Relaxed structures from a DFT study of CoSi2 (Fm-3m); fluorite-type structure, under a constant hydrostatic pressure of 4 GPa, in tension along [100]

They can include metastable forms, forms that only their symmetry keeps from distorting, and reference structures, such as a clean host or a free molecule. Many lattices were held, and may come from another functional.

The crystal (CoSi2), relaxed in r2SCAN with its tensile strain held at 1% and its other strains free, under a hydrostatic pressure of 4 GPa:
{"group": "I4/mmm", "cell": {"a": 3.718, "c": 5.332}, "sites": [["Co", "2a", 0, 0, 0], ["Si", "4d", 0, 0.5, 0.25]]}

The crystal (CoSi2), relaxed in r2SCAN with its tensile strain held at 2.5% and its other strains free, under a hydrostatic pressure of 4 GPa:
{"group": "I4/mmm", "cell": {"a": 3.697, "c": 5.411}, "sites": [["Co", "2a", 0, 0, 0], ["Si", "4d", 0, 0.5, 0.25]]}

The crystal (CoSi2), relaxed in r2SCAN with its tensile strain held at 5% and its other strains free, under a hydrostatic pressure of 4 GPa:
{"group": "I4/mmm", "cell": {"a": 3.664, "c": 5.543}, "sites": [["Co", "2a", 0, 0, 0], ["Si", "4d", 0, 0.5, 0.25]]}

The crystal (CoSi2), relaxed in r2SCAN with its tensile strain held at 7.5% and its other strains free, under a hydrostatic pressure of 4 GPa:
{"group": "I4/mmm", "cell": {"a": 3.633, "c": 5.675}, "sites": [["Co", "2a", 0, 0, 0], ["Si", "4d", 0, 0.5, 0.25]]}

The crystal (CoSi2), relaxed in r2SCAN with its tensile strain held at 10% and its other strains free, under a hydrostatic pressure of 4 GPa:
{"group": "I4/mmm", "cell": {"a": 3.603, "c": 5.807}, "sites": [["Co", "2a", 0, 0, 0], ["Si", "4d", 0, 0.5, 0.25]]}

The crystal (CoSi2), relaxed in r2SCAN with its tensile strain held at 12.5% and its other strains free, under a hydrostatic pressure of 4 GPa:
{"group": "I4/mmm", "cell": {"a": 3.574, "c": 5.939}, "sites": [["Co", "2a", 0, 0, 0], ["Si", "4d", 0, 0.5, 0.25]]}

The crystal (CoSi2), relaxed in r2SCAN with its tensile strain held at 15% and its other strains free, under a hydrostatic pressure of 4 GPa:
{"group": "I4/mmm", "cell": {"a": 3.549, "c": 6.071}, "sites": [["Co", "2a", 0, 0, 0], ["Si", "4d", 0, 0.5, 0.25]]}

The crystal (CoSi2), relaxed in r2SCAN with its tensile strain held at 17.5% and its other strains free, under a hydrostatic pressure of 4 GPa:
{"group": "I4/mmm", "cell": {"a": 3.524, "c": 6.203}, "sites": [["Co", "2a", 0, 0, 0], ["Si", "4d", 0, 0.5, 0.25]]}

The crystal (CoSi2), relaxed in r2SCAN with its tensile strain held at 20% and its other strains free, under a hydrostatic pressure of 4 GPa:
{"group": "I4/mmm", "cell": {"a": 3.502, "c": 6.335}, "sites": [["Co", "2a", 0, 0, 0], ["Si", "4d", 0, 0.5, 0.25]]}

The crystal (CoSi2), relaxed in r2SCAN with its tensile strain held at 22.5% and its other strains free, under a hydrostatic pressure of 4 GPa:
{"group": "I4/mmm", "cell": {"a": 3.484, "c": 6.467}, "sites": [["Co", "2a", 0, 0, 0], ["Si", "4d", 0, 0.5, 0.25]]}

The crystal (CoSi2), relaxed in r2SCAN with its tensile strain held at 25% and its other strains free, under a hydrostatic pressure of 4 GPa:
{"group": "I4/mmm", "cell": {"a": 3.468, "c": 6.599}, "sites": [["Co", "2a", 0, 0, 0], ["Si", "4d", 0, 0.5, 0.25]]}

The crystal (CoSi2), relaxed in r2SCAN with its tensile strain held at 27.5% and its other strains free, under a hydrostatic pressure of 4 GPa:
{"group": "I4/mmm", "cell": {"a": 3.452, "c": 6.731}, "sites": [["Co", "2a", 0, 0, 0], ["Si", "4d", 0, 0.5, 0.25]]}

The crystal (CoSi2), relaxed in r2SCAN with its tensile strain held at 30% and its other strains free, under a hydrostatic pressure of 4 GPa:
{"group": "I4/mmm", "cell": {"a": 3.438, "c": 6.862}, "sites": [["Co", "2a", 0, 0, 0], ["Si", "4d", 0, 0.5, 0.25]]}

The crystal (CoSi2), relaxed in r2SCAN with its tensile strain held at 32.5% and its other strains free, under a hydrostatic pressure of 4 GPa:
{"group": "I4/mmm", "cell": {"a": 3.427, "c": 6.994}, "sites": [["Co", "2a", 0, 0, 0], ["Si", "4d", 0, 0.5, 0.25]]}

The crystal (CoSi2), relaxed in r2SCAN with its tensile strain held at 35% and its other strains free, under a hydrostatic pressure of 4 GPa:
{"group": "I4/mmm", "cell": {"a": 3.414, "c": 7.126}, "sites": [["Co", "2a", 0, 0, 0], ["Si", "4d", 0, 0.5, 0.25]]}

The crystal (CoSi2), relaxed in r2SCAN with its tensile strain held at 37.5% and its other strains free, under a hydrostatic pressure of 4 GPa:
{"group": "I4/mmm", "cell": {"a": 3.404, "c": 7.258}, "sites": [["Co", "2a", 0, 0, 0], ["Si", "4d", 0, 0.5, 0.25]]}

The crystal (CoSi2), relaxed in r2SCAN with its tensile strain held at 40% and its other strains free, under a hydrostatic pressure of 4 GPa:
{"group": "I4/mmm", "cell": {"a": 3.394, "c": 7.39}, "sites": [["Co", "2a", 0, 0, 0], ["Si", "4d", 0, 0.5, 0.25]]}

The crystal (CoSi2), relaxed in r2SCAN with its tensile strain held at 42.5% and its other strains free, under a hydrostatic pressure of 4 GPa:
{"group": "I4/mmm", "cell": {"a": 3.385, "c": 7.522}, "sites": [["Co", "2a", 0, 0, 0], ["Si", "4d", 0, 0.5, 0.25]]}

The crystal (CoSi2), relaxed in r2SCAN with its tensile strain held at 45% and its other strains free, under a hydrostatic pressure of 4 GPa:
{"group": "I4/mmm", "cell": {"a": 3.377, "c": 7.654}, "sites": [["Co", "2a", 0, 0, 0], ["Si", "4d", 0, 0.5, 0.25]]}

The crystal (CoSi2), relaxed in r2SCAN with its tensile strain held at 47.5% and its other strains free, under a hydrostatic pressure of 4 GPa:
{"group": "I4/mmm", "cell": {"a": 3.369, "c": 7.786}, "sites": [["Co", "2a", 0, 0, 0], ["Si", "4d", 0, 0.5, 0.25]]}

The crystal (CoSi2), relaxed in r2SCAN with its tensile strain held at 50% and its other strains free, under a hydrostatic pressure of 4 GPa:
{"group": "I4/mmm", "cell": {"a": 3.362, "c": 7.918}, "sites": [["Co", "2a", 0, 0, 0], ["Si", "4d", 0, 0.5, 0.25]]}

The crystal (CoSi2), relaxed in r2SCAN with its tensile strain held at 52.5% and its other strains free, under a hydrostatic pressure of 4 GPa:
{"group": "I4/mmm", "cell": {"a": 3.355, "c": 8.05}, "sites": [["Co", "2a", 0, 0, 0], ["Si", "4d", 0, 0.5, 0.25]]}

The crystal (CoSi2), relaxed in r2SCAN with its tensile strain held at 55% and its other strains free, under a hydrostatic pressure of 4 GPa:
{"group": "I4/mmm", "cell": {"a": 3.35, "c": 8.182}, "sites": [["Co", "2a", 0, 0, 0], ["Si", "4d", 0, 0.5, 0.25]]}

The crystal (CoSi2), relaxed in r2SCAN with its tensile strain held at 60% and its other strains free, under a hydrostatic pressure of 4 GPa:
{"group": "I4/mmm", "cell": {"a": 3.339, "c": 8.446}, "sites": [["Co", "2a", 0, 0, 0], ["Si", "4d", 0, 0.5, 0.25]]}

The crystal (CoSi2), relaxed in r2SCAN with its tensile strain held at 62.5% and its other strains free, under a hydrostatic pressure of 4 GPa:
{"group": "I4/mmm", "cell": {"a": 3.334, "c": 8.578}, "sites": [["Co", "2a", 0, 0, 0], ["Si", "4d", 0, 0.5, 0.25]]}

The crystal (CoSi2), relaxed in r2SCAN with its tensile strain held at 65% and its other strains free, under a hydrostatic pressure of 4 GPa:
{"group": "I4/mmm", "cell": {"a": 3.329, "c": 8.71}, "sites": [["Co", "2a", 0, 0, 0], ["Si", "4d", 0, 0.5, 0.25]]}

The crystal (CoSi2), relaxed in r2SCAN with its tensile strain held at 67.5% and its other strains free, under a hydrostatic pressure of 4 GPa:
{"group": "I4/mmm", "cell": {"a": 3.325, "c": 8.842}, "sites": [["Co", "2a", 0, 0, 0], ["Si", "4d", 0, 0.5, 0.25]]}

The crystal (CoSi2), relaxed in r2SCAN with its tensile strain held at 57.5% and its other strains free, under a hydrostatic pressure of 4 GPa:
{"group": "I4/mmm", "cell": {"a": 3.344, "c": 8.314}, "sites": [["Co", "2a", 0, 0, 0], ["Si", "4d", 0, 0.5, 0.25]]}

The crystal (CoSi2), relaxed in PBEsol with its tensile strain held at 1% and its other strains free, under a hydrostatic pressure of 4 GPa:
{"group": "I4/mmm", "cell": {"a": 3.719, "c": 5.333}, "sites": [["Co", "2a", 0, 0, 0], ["Si", "4d", 0, 0.5, 0.25]]}

The crystal (CoSi2), relaxed in PBEsol with its tensile strain held at 2.5% and its other strains free, under a hydrostatic pressure of 4 GPa:
{"group": "I4/mmm", "cell": {"a": 3.698, "c": 5.412}, "sites": [["Co", "2a", 0, 0, 0], ["Si", "4d", 0, 0.5, 0.25]]}

The crystal (CoSi2), relaxed in PBEsol with its tensile strain held at 5% and its other strains free, under a hydrostatic pressure of 4 GPa:
{"group": "I4/mmm", "cell": {"a": 3.664, "c": 5.544}, "sites": [["Co", "2a", 0, 0, 0], ["Si", "4d", 0, 0.5, 0.25]]}

The crystal (CoSi2), relaxed in PBEsol with its tensile strain held at 7.5% and its other strains free, under a hydrostatic pressure of 4 GPa:
{"group": "I4/mmm", "cell": {"a": 3.633, "c": 5.676}, "sites": [["Co", "2a", 0, 0, 0], ["Si", "4d", 0, 0.5, 0.25]]}

The crystal (CoSi2), relaxed in PBEsol with its tensile strain held at 10% and its other strains free, under a hydrostatic pressure of 4 GPa:
{"group": "I4/mmm", "cell": {"a": 3.603, "c": 5.808}, "sites": [["Co", "2a", 0, 0, 0], ["Si", "4d", 0, 0.5, 0.25]]}

The crystal (CoSi2), relaxed in PBEsol with its tensile strain held at 12.5% and its other strains free, under a hydrostatic pressure of 4 GPa:
{"group": "I4/mmm", "cell": {"a": 3.574, "c": 5.94}, "sites": [["Co", "2a", 0, 0, 0], ["Si", "4d", 0, 0.5, 0.25]]}

The crystal (CoSi2), relaxed in PBEsol with its tensile strain held at 15% and its other strains free, under a hydrostatic pressure of 4 GPa:
{"group": "I4/mmm", "cell": {"a": 3.549, "c": 6.072}, "sites": [["Co", "2a", 0, 0, 0], ["Si", "4d", 0, 0.5, 0.25]]}

The crystal (CoSi2), relaxed in PBEsol with its tensile strain held at 17.5% and its other strains free, under a hydrostatic pressure of 4 GPa:
{"group": "I4/mmm", "cell": {"a": 3.524, "c": 6.204}, "sites": [["Co", "2a", 0, 0, 0], ["Si", "4d", 0, 0.5, 0.25]]}

The crystal (CoSi2), relaxed in PBEsol with its tensile strain held at 20% and its other strains free, under a hydrostatic pressure of 4 GPa:
{"group": "I4/mmm", "cell": {"a": 3.502, "c": 6.336}, "sites": [["Co", "2a", 0, 0, 0], ["Si", "4d", 0, 0.5, 0.25]]}

The crystal (CoSi2), relaxed in PBEsol with its tensile strain held at 22.5% and its other strains free, under a hydrostatic pressure of 4 GPa:
{"group": "I4/mmm", "cell": {"a": 3.483, "c": 6.468}, "sites": [["Co", "2a", 0, 0, 0], ["Si", "4d", 0, 0.5, 0.25]]}

The crystal (CoSi2), relaxed in PBEsol with its tensile strain held at 25% and its other strains free, under a hydrostatic pressure of 4 GPa:
{"group": "I4/mmm", "cell": {"a": 3.466, "c": 6.6}, "sites": [["Co", "2a", 0, 0, 0], ["Si", "4d", 0, 0.5, 0.25]]}

The crystal (CoSi2), relaxed in PBEsol with its tensile strain held at 27.5% and its other strains free, under a hydrostatic pressure of 4 GPa:
{"group": "I4/mmm", "cell": {"a": 3.451, "c": 6.732}, "sites": [["Co", "2a", 0, 0, 0], ["Si", "4d", 0, 0.5, 0.25]]}

The crystal (CoSi2), relaxed in PBEsol with its tensile strain held at 30% and its other strains free, under a hydrostatic pressure of 4 GPa:
{"group": "I4/mmm", "cell": {"a": 3.436, "c": 6.864}, "sites": [["Co", "2a", 0, 0, 0], ["Si", "4d", 0, 0.5, 0.25]]}

The crystal (CoSi2), relaxed in PBEsol with its tensile strain held at 32.5% and its other strains free, under a hydrostatic pressure of 4 GPa:
{"group": "I4/mmm", "cell": {"a": 3.423, "c": 6.996}, "sites": [["Co", "2a", 0, 0, 0], ["Si", "4d", 0, 0.5, 0.25]]}

The crystal (CoSi2), relaxed in PBEsol with its tensile strain held at 35% and its other strains free, under a hydrostatic pressure of 4 GPa:
{"group": "I4/mmm", "cell": {"a": 3.411, "c": 7.128}, "sites": [["Co", "2a", 0, 0, 0], ["Si", "4d", 0, 0.5, 0.25]]}

The crystal (CoSi2), relaxed in PBEsol with its tensile strain held at 37.5% and its other strains free, under a hydrostatic pressure of 4 GPa:
{"group": "I4/mmm", "cell": {"a": 3.399, "c": 7.26}, "sites": [["Co", "2a", 0, 0, 0], ["Si", "4d", 0, 0.5, 0.25]]}

The crystal (CoSi2), relaxed in PBEsol with its tensile strain held at 40% and its other strains free, under a hydrostatic pressure of 4 GPa:
{"group": "I4/mmm", "cell": {"a": 3.388, "c": 7.392}, "sites": [["Co", "2a", 0, 0, 0], ["Si", "4d", 0, 0.5, 0.25]]}

The crystal (CoSi2), relaxed in PBEsol with its tensile strain held at 42.5% and its other strains free, under a hydrostatic pressure of 4 GPa:
{"group": "I4/mmm", "cell": {"a": 3.378, "c": 7.524}, "sites": [["Co", "2a", 0, 0, 0], ["Si", "4d", 0, 0.5, 0.25]]}

The crystal (CoSi2), relaxed in PBEsol with its tensile strain held at 45% and its other strains free, under a hydrostatic pressure of 4 GPa:
{"group": "I4/mmm", "cell": {"a": 3.368, "c": 7.656}, "sites": [["Co", "2a", 0, 0, 0], ["Si", "4d", 0, 0.5, 0.25]]}

The crystal (CoSi2), relaxed in PBEsol with its tensile strain held at 47.5% and its other strains free, under a hydrostatic pressure of 4 GPa:
{"group": "I4/mmm", "cell": {"a": 3.359, "c": 7.788}, "sites": [["Co", "2a", 0, 0, 0], ["Si", "4d", 0, 0.5, 0.25]]}

The crystal (CoSi2), relaxed in PBEsol with its tensile strain held at 50% and its other strains free, under a hydrostatic pressure of 4 GPa:
{"group": "I4/mmm", "cell": {"a": 3.351, "c": 7.92}, "sites": [["Co", "2a", 0, 0, 0], ["Si", "4d", 0, 0.5, 0.25]]}

The crystal (CoSi2), relaxed in PBEsol with its tensile strain held at 52.5% and its other strains free, under a hydrostatic pressure of 4 GPa:
{"group": "I4/mmm", "cell": {"a": 3.343, "c": 8.052}, "sites": [["Co", "2a", 0, 0, 0], ["Si", "4d", 0, 0.5, 0.25]]}

The crystal (CoSi2), relaxed in PBEsol with its tensile strain held at 55% and its other strains free, under a hydrostatic pressure of 4 GPa:
{"group": "I4/mmm", "cell": {"a": 3.336, "c": 8.184}, "sites": [["Co", "2a", 0, 0, 0], ["Si", "4d", 0, 0.5, 0.25]]}

The crystal (CoSi2), relaxed in PBEsol with its tensile strain held at 60% and its other strains free, under a hydrostatic pressure of 4 GPa:
{"group": "I4/mmm", "cell": {"a": 3.324, "c": 8.448}, "sites": [["Co", "2a", 0, 0, 0], ["Si", "4d", 0, 0.5, 0.25]]}

The crystal (CoSi2), relaxed in PBEsol with its tensile strain held at 62.5% and its other strains free, under a hydrostatic pressure of 4 GPa:
{"group": "I4/mmm", "cell": {"a": 3.319, "c": 8.58}, "sites": [["Co", "2a", 0, 0, 0], ["Si", "4d", 0, 0.5, 0.25]]}

The crystal (CoSi2), relaxed in PBEsol with its tensile strain held at 65% and its other strains free, under a hydrostatic pressure of 4 GPa:
{"group": "I4/mmm", "cell": {"a": 3.314, "c": 8.712}, "sites": [["Co", "2a", 0, 0, 0], ["Si", "4d", 0, 0.5, 0.25]]}

The crystal (CoSi2), relaxed in PBEsol with its tensile strain held at 67.5% and its other strains free, under a hydrostatic pressure of 4 GPa:
{"group": "I4/mmm", "cell": {"a": 3.31, "c": 8.844}, "sites": [["Co", "2a", 0, 0, 0], ["Si", "4d", 0, 0.5, 0.25]]}

The crystal (CoSi2), relaxed in PBEsol with its tensile strain held at 70% and its other strains free, under a hydrostatic pressure of 4 GPa:
{"group": "I4/mmm", "cell": {"a": 3.305, "c": 8.976}, "sites": [["Co", "2a", 0, 0, 0], ["Si", "4d", 0, 0.5, 0.25]]}

The crystal (CoSi2), relaxed in PBEsol with its tensile strain held at 57.5% and its other strains free, under a hydrostatic pressure of 4 GPa:
{"group": "I4/mmm", "cell": {"a": 3.33, "c": 8.316}, "sites": [["Co", "2a", 0, 0, 0], ["Si", "4d", 0, 0.5, 0.25]]}

The crystal (CoSi2), relaxed in RPBE with its tensile strain held at 1% and its other strains free, under a hydrostatic pressure of 4 GPa:
{"group": "I4/mmm", "cell": {"a": 3.766, "c": 5.4}, "sites": [["Co", "2a", 0, 0, 0], ["Si", "4d", 0, 0.5, 0.25]]}

The crystal (CoSi2), relaxed in RPBE with its tensile strain held at 2.5% and its other strains free, under a hydrostatic pressure of 4 GPa:
{"group": "I4/mmm", "cell": {"a": 3.744, "c": 5.48}, "sites": [["Co", "2a", 0, 0, 0], ["Si", "4d", 0, 0.5, 0.25]]}

The crystal (CoSi2), relaxed in RPBE with its tensile strain held at 5% and its other strains free, under a hydrostatic pressure of 4 GPa:
{"group": "I4/mmm", "cell": {"a": 3.71, "c": 5.614}, "sites": [["Co", "2a", 0, 0, 0], ["Si", "4d", 0, 0.5, 0.25]]}

The crystal (CoSi2), relaxed in RPBE with its tensile strain held at 7.5% and its other strains free, under a hydrostatic pressure of 4 GPa:
{"group": "I4/mmm", "cell": {"a": 3.677, "c": 5.747}, "sites": [["Co", "2a", 0, 0, 0], ["Si", "4d", 0, 0.5, 0.25]]}

The crystal (CoSi2), relaxed in RPBE with its tensile strain held at 10% and its other strains free, under a hydrostatic pressure of 4 GPa:
{"group": "I4/mmm", "cell": {"a": 3.646, "c": 5.881}, "sites": [["Co", "2a", 0, 0, 0], ["Si", "4d", 0, 0.5, 0.25]]}

The crystal (CoSi2), relaxed in RPBE with its tensile strain held at 12.5% and its other strains free, under a hydrostatic pressure of 4 GPa:
{"group": "I4/mmm", "cell": {"a": 3.616, "c": 6.015}, "sites": [["Co", "2a", 0, 0, 0], ["Si", "4d", 0, 0.5, 0.25]]}

The crystal (CoSi2), relaxed in RPBE with its tensile strain held at 15% and its other strains free, under a hydrostatic pressure of 4 GPa:
{"group": "I4/mmm", "cell": {"a": 3.59, "c": 6.148}, "sites": [["Co", "2a", 0, 0, 0], ["Si", "4d", 0, 0.5, 0.25]]}

The crystal (CoSi2), relaxed in RPBE with its tensile strain held at 17.5% and its other strains free, under a hydrostatic pressure of 4 GPa:
{"group": "I4/mmm", "cell": {"a": 3.565, "c": 6.282}, "sites": [["Co", "2a", 0, 0, 0], ["Si", "4d", 0, 0.5, 0.25]]}

The crystal (CoSi2), relaxed in RPBE with its tensile strain held at 20% and its other strains free, under a hydrostatic pressure of 4 GPa:
{"group": "I4/mmm", "cell": {"a": 3.542, "c": 6.416}, "sites": [["Co", "2a", 0, 0, 0], ["Si", "4d", 0, 0.5, 0.25]]}

The crystal (CoSi2), relaxed in RPBE with its tensile strain held at 22.5% and its other strains free, under a hydrostatic pressure of 4 GPa:
{"group": "I4/mmm", "cell": {"a": 3.523, "c": 6.549}, "sites": [["Co", "2a", 0, 0, 0], ["Si", "4d", 0, 0.5, 0.25]]}

The crystal (CoSi2), relaxed in RPBE with its tensile strain held at 25% and its other strains free, under a hydrostatic pressure of 4 GPa:
{"group": "I4/mmm", "cell": {"a": 3.506, "c": 6.683}, "sites": [["Co", "2a", 0, 0, 0], ["Si", "4d", 0, 0.5, 0.25]]}

The crystal (CoSi2), relaxed in RPBE with its tensile strain held at 27.5% and its other strains free, under a hydrostatic pressure of 4 GPa:
{"group": "I4/mmm", "cell": {"a": 3.49, "c": 6.817}, "sites": [["Co", "2a", 0, 0, 0], ["Si", "4d", 0, 0.5, 0.25]]}

The crystal (CoSi2), relaxed in RPBE with its tensile strain held at 30% and its other strains free, under a hydrostatic pressure of 4 GPa:
{"group": "I4/mmm", "cell": {"a": 3.476, "c": 6.95}, "sites": [["Co", "2a", 0, 0, 0], ["Si", "4d", 0, 0.5, 0.25]]}

The crystal (CoSi2), relaxed in RPBE with its tensile strain held at 32.5% and its other strains free, under a hydrostatic pressure of 4 GPa:
{"group": "I4/mmm", "cell": {"a": 3.462, "c": 7.084}, "sites": [["Co", "2a", 0, 0, 0], ["Si", "4d", 0, 0.5, 0.25]]}

The crystal (CoSi2), relaxed in RPBE with its tensile strain held at 35% and its other strains free, under a hydrostatic pressure of 4 GPa:
{"group": "I4/mmm", "cell": {"a": 3.45, "c": 7.218}, "sites": [["Co", "2a", 0, 0, 0], ["Si", "4d", 0, 0.5, 0.25]]}

The crystal (CoSi2), relaxed in RPBE with its tensile strain held at 37.5% and its other strains free, under a hydrostatic pressure of 4 GPa:
{"group": "I4/mmm", "cell": {"a": 3.438, "c": 7.351}, "sites": [["Co", "2a", 0, 0, 0], ["Si", "4d", 0, 0.5, 0.25]]}

The crystal (CoSi2), relaxed in RPBE with its tensile strain held at 40% and its other strains free, under a hydrostatic pressure of 4 GPa:
{"group": "I4/mmm", "cell": {"a": 3.427, "c": 7.485}, "sites": [["Co", "2a", 0, 0, 0], ["Si", "4d", 0, 0.5, 0.25]]}

The crystal (CoSi2), relaxed in RPBE with its tensile strain held at 42.5% and its other strains free, under a hydrostatic pressure of 4 GPa:
{"group": "I4/mmm", "cell": {"a": 3.418, "c": 7.618}, "sites": [["Co", "2a", 0, 0, 0], ["Si", "4d", 0, 0.5, 0.25]]}

The crystal (CoSi2), relaxed in RPBE with its tensile strain held at 45% and its other strains free, under a hydrostatic pressure of 4 GPa:
{"group": "I4/mmm", "cell": {"a": 3.407, "c": 7.752}, "sites": [["Co", "2a", 0, 0, 0], ["Si", "4d", 0, 0.5, 0.25]]}

The crystal (CoSi2), relaxed in RPBE with its tensile strain held at 47.5% and its other strains free, under a hydrostatic pressure of 4 GPa:
{"group": "I4/mmm", "cell": {"a": 3.399, "c": 7.886}, "sites": [["Co", "2a", 0, 0, 0], ["Si", "4d", 0, 0.5, 0.25]]}

The crystal (CoSi2), relaxed in RPBE with its tensile strain held at 50% and its other strains free, under a hydrostatic pressure of 4 GPa:
{"group": "I4/mmm", "cell": {"a": 3.391, "c": 8.019}, "sites": [["Co", "2a", 0, 0, 0], ["Si", "4d", 0, 0.5, 0.25]]}

The crystal (CoSi2), relaxed in RPBE with its tensile strain held at 52.5% and its other strains free, under a hydrostatic pressure of 4 GPa:
{"group": "I4/mmm", "cell": {"a": 3.384, "c": 8.153}, "sites": [["Co", "2a", 0, 0, 0], ["Si", "4d", 0, 0.5, 0.25]]}

The crystal (CoSi2), relaxed in RPBE with its tensile strain held at 55% and its other strains free, under a hydrostatic pressure of 4 GPa:
{"group": "I4/mmm", "cell": {"a": 3.378, "c": 8.287}, "sites": [["Co", "2a", 0, 0, 0], ["Si", "4d", 0, 0.5, 0.25]]}

The crystal (CoSi2), relaxed in RPBE with its tensile strain held at 62.5% and its other strains free, under a hydrostatic pressure of 4 GPa:
{"group": "I4/mmm", "cell": {"a": 3.359, "c": 8.688}, "sites": [["Co", "2a", 0, 0, 0], ["Si", "4d", 0, 0.5, 0.25]]}

The crystal (CoSi2), relaxed in RPBE with its tensile strain held at 65% and its other strains free, under a hydrostatic pressure of 4 GPa:
{"group": "I4/mmm", "cell": {"a": 3.355, "c": 8.821}, "sites": [["Co", "2a", 0, 0, 0], ["Si", "4d", 0, 0.5, 0.25]]}

The crystal (CoSi2), relaxed in RPBE with its tensile strain held at 67.5% and its other strains free, under a hydrostatic pressure of 4 GPa:
{"group": "I4/mmm", "cell": {"a": 3.35, "c": 8.955}, "sites": [["Co", "2a", 0, 0, 0], ["Si", "4d", 0, 0.5, 0.25]]}

The crystal (CoSi2), relaxed in RPBE with its tensile strain held at 70% and its other strains free, under a hydrostatic pressure of 4 GPa:
{"group": "I4/mmm", "cell": {"a": 3.346, "c": 9.089}, "sites": [["Co", "2a", 0, 0, 0], ["Si", "4d", 0, 0.5, 0.25]]}

The crystal (CoSi2), relaxed in RPBE with its tensile strain held at 57.5% and its other strains free, under a hydrostatic pressure of 4 GPa:
{"group": "I4/mmm", "cell": {"a": 3.37, "c": 8.42}, "sites": [["Co", "2a", 0, 0, 0], ["Si", "4d", 0, 0.5, 0.25]]}

The crystal (CoSi2), relaxed in RPBE with its tensile strain held at 60% and its other strains free, under a hydrostatic pressure of 4 GPa:
{"group": "I4/mmm", "cell": {"a": 3.365, "c": 8.554}, "sites": [["Co", "2a", 0, 0, 0], ["Si", "4d", 0, 0.5, 0.25]]}
